Relaxed structures: Fm-3m PbSe(110) on Pnma LaYO3(001)

2 cells of PbSe(110) on 1 of LaYO3(001), with [001] along [100]; the film is strained by −1.1% and −2.3% in the plane and +2.0% along its normal. The learned potential PET-MAD placed the film on the substrate, for up to three pairs of terminations. DFT then relaxed up to 6 Å on each side of the interface, with the rest of the substrate held and the rest of the film rigid, and the same atoms of each slab alone.

The strained slab of Fm-3m PbSe(110) alone (22 Pb and 22 Se atoms), relaxed in r2SCAN+rVV10:
44
Lattice="6.0746 0 0 0 8.4871 0 0 0 35.84" pbc="T T F"
Se 1.31 4.225 6.921
Se 1.215 8.468 6.925
Pb 4.139 4.225 6.995
Pb 4.449 8.468 7
Pb 1.26 2.103 8.914
Pb 1.26 6.346 8.915
Se 4.298 2.104 8.954
Se 4.299 6.346 8.955
Se 1.24 4.224 11.348
Se 1.292 8.467 11.345
Pb 4.345 4.223 11.382
Pb 4.258 8.467 11.378
Pb 1.266 2.102 13.485
Se 4.303 2.102 13.485
Pb 1.266 6.345 13.485
Se 4.303 6.345 13.485
Se 1.266 4.223 15.701
Pb 4.303 4.223 15.701
Se 1.266 8.467 15.701
Pb 4.303 8.467 15.701
Pb 1.266 2.102 17.917
Se 4.303 2.102 17.917
Pb 1.266 6.345 17.917
Se 4.303 6.345 17.917
Se 1.266 4.223 20.133
Pb 4.303 4.223 20.133
Se 1.266 8.467 20.133
Pb 4.303 8.467 20.133
Pb 1.266 2.102 22.349
Se 4.303 2.102 22.349
Pb 1.266 6.345 22.349
Se 4.303 6.345 22.349
Se 1.276 4.224 24.459
Pb 4.3 4.225 24.455
Se 1.276 8.467 24.459
Pb 4.3 8.469 24.455
Pb 1.262 2.104 26.937
Se 4.298 2.106 26.906
Pb 1.262 6.348 26.937
Se 4.298 6.349 26.906
Se 1.254 4.228 28.906
Pb 4.313 4.23 28.861
Se 1.254 8.472 28.906
Pb 4.313 8.473 28.861
